Relaxed structures: Pmmn CrSBr(001) on P42/mnm MnF2(100)

3 cells of CrSBr(001) on 3 of MnF2(100), with [110] along [01-1]; the film is strained by −1.0% and −4.0% in the plane and +2.7% along its normal. The learned potential PET-MAD placed the film on the substrate, for up to three pairs of terminations. DFT then relaxed up to 6 Å on each side of the interface, with the rest of the substrate held and the rest of the film rigid, and the same atoms of each slab alone.

The interface (18 Br, 18 Cr, 48 F, 24 Mn and 18 S atoms), relaxed in r2SCAN+rVV10:
126
Lattice="3.2897 4.8354 0 -6.5793 4.8354 0 0 0 57.6" pbc="T T F"
F 0 1.47 6.997
F -3.29 6.305 6.997
F 0 6.305 6.997
Mn -1.645 2.418 7.945
Mn 1.645 2.418 7.945
Mn -1.645 7.253 7.945
F -3.29 3.366 8.893
F 0 3.366 8.893
F -3.29 8.201 8.893
F -4.935 5.784 9.415
F -1.645 5.784 9.415
F 1.645 5.784 9.415
Mn 0 0 10.363
Mn -3.29 4.835 10.363
Mn 0 4.835 10.363
F -4.935 3.887 11.311
F -1.645 3.887 11.311
F 1.645 3.887 11.311
F 0 1.47 11.833
F -3.29 6.305 11.833
F 0 6.305 11.833
Mn -1.645 2.418 12.781
Mn 1.645 2.418 12.781
Mn -1.645 7.253 12.781
F -3.29 3.366 13.729
F 0 3.366 13.729
F -3.29 8.201 13.729
F -4.935 5.784 14.25
F -1.645 5.784 14.25
F 1.645 5.784 14.25
Mn 0 0 15.198
Mn -3.29 4.835 15.198
Mn 0 4.835 15.198
F -4.935 3.887 16.146
F -1.645 3.887 16.146
F 1.645 3.887 16.146
F 0 1.47 16.668
F -3.29 6.305 16.668
F 0 6.305 16.668
Mn -1.645 2.418 17.616
Mn 1.645 2.418 17.616
Mn -1.645 7.253 17.616
F -3.29 3.366 18.564
F 0 3.366 18.564
F -3.29 8.201 18.564
F -4.935 5.784 19.086
F -1.645 5.784 19.086
F 1.645 5.784 19.086
Mn 0 0 20.034
Mn -3.29 4.835 20.034
Mn 0 4.835 20.034
F -4.934 3.878 20.982
F -1.646 3.877 20.98
F 1.645 3.876 20.98
F 0.001 1.452 21.514
F -3.29 6.29 21.514
F -0.001 6.288 21.516
Mn -1.645 2.402 22.46
Mn -4.935 7.234 22.462
Mn -1.645 7.238 22.461
F -3.291 3.382 23.373
F 0.001 3.384 23.363
F -3.29 8.214 23.376
F -4.939 5.834 24
F -1.649 5.84 23.998
F 1.651 5.839 23.993
Mn -3.292 4.759 24.91
Mn -0.004 4.768 24.888
Mn -3.289 9.591 24.907
F -4.93 4.018 25.798
F -1.64 4.007 25.774
F 1.629 4.021 25.776
Br -1.286 2.375 28.482
Br -2.384 5.623 28.474
Br -3.472 8.84 28.515
Cr -0.739 0.778 30.317
Cr -1.835 3.998 30.302
Cr -2.929 7.225 30.317
S -4.027 3.195 30.738
S 0.358 4.806 30.737
S -5.124 6.419 30.741
S -1.289 2.395 31.959
S -2.381 5.607 31.955
S -3.479 8.835 31.967
Cr 0.906 3.195 32.387
Cr -4.575 4.807 32.387
Cr -0.19 6.418 32.386
Br -4.028 3.195 34.203
Br 0.358 4.806 34.203
Br -5.124 6.418 34.203
Br -1.286 2.389 36.671
Br -2.383 5.612 36.671
Br -3.48 8.836 36.671
Cr -0.738 0.777 38.497
Cr -1.835 4.001 38.497
Cr -2.931 7.224 38.497
S -4.028 3.195 38.912
S 0.358 4.806 38.912
S -5.124 6.418 38.912
S -1.286 2.389 40.153
S -2.383 5.612 40.153
S -3.48 8.836 40.153
Cr 0.907 3.195 40.568
Cr -4.576 4.806 40.568
Cr -0.19 6.418 40.568
Br -4.028 3.195 42.394
Br 0.358 4.806 42.394
Br -5.124 6.418 42.394
Br -1.286 2.389 44.862
Br -2.383 5.612 44.862
Br -3.48 8.836 44.862
Cr -0.738 0.777 46.688
Cr -1.835 4.001 46.688
Cr -2.931 7.224 46.688
S -4.028 3.195 47.103
S 0.358 4.806 47.103
S -5.124 6.418 47.103
S -1.286 2.389 48.344
S -2.383 5.612 48.344
S -3.48 8.836 48.344
Cr 0.907 3.195 48.76
Cr -4.576 4.806 48.76
Cr -0.19 6.418 48.76
Br -4.028 3.195 50.586
Br 0.358 4.806 50.586
Br -5.124 6.418 50.586

The strained slab of Pmmn CrSBr(001) alone (18 Br, 18 Cr and 18 S atoms), relaxed in r2SCAN+rVV10:
54
Lattice="3.2897 4.8354 0 -6.5793 4.8354 0 0 0 35.84" pbc="T T F"
Br -1.287 2.39 6.871
Br -2.383 5.613 6.871
Br -3.48 8.837 6.871
Cr -0.739 0.778 8.693
Cr -1.835 4.001 8.693
Cr -2.932 7.225 8.693
S -4.028 3.195 9.121
S 0.358 4.807 9.121
S -5.125 6.419 9.121
S -1.287 2.39 10.345
S -2.384 5.613 10.345
S -3.48 8.837 10.345
Cr 0.906 3.196 10.771
Cr -4.577 4.807 10.771
Cr -0.19 6.419 10.771
Br -4.029 3.195 12.59
Br 0.358 4.807 12.59
Br -5.125 6.419 12.59
Br -1.287 2.389 15.058
Br -2.384 5.613 15.058
Br -3.48 8.837 15.058
Cr -0.739 0.778 16.884
Cr -1.835 4.001 16.884
Cr -2.932 7.225 16.884
S -4.029 3.195 17.299
S 0.358 4.807 17.299
S -5.125 6.419 17.299
S -1.287 2.389 18.541
S -2.384 5.613 18.541
S -3.48 8.837 18.541
Cr 0.906 3.195 18.956
Cr -4.577 4.807 18.956
Cr -0.191 6.419 18.956
Br -4.029 3.195 20.782
Br 0.358 4.807 20.782
Br -5.125 6.419 20.782
Br -1.287 2.389 23.25
Br -2.384 5.613 23.25
Br -3.48 8.837 23.25
Cr -0.739 0.778 25.076
Cr -1.835 4.001 25.076
Cr -2.932 7.225 25.076
S -4.029 3.195 25.491
S 0.358 4.807 25.491
S -5.125 6.419 25.491
S -1.287 2.389 26.732
S -2.384 5.613 26.732
S -3.48 8.837 26.732
Cr 0.906 3.195 27.147
Cr -4.577 4.807 27.147
Cr -0.191 6.419 27.147
Br -4.029 3.195 28.973
Br 0.358 4.807 28.973
Br -5.125 6.419 28.973
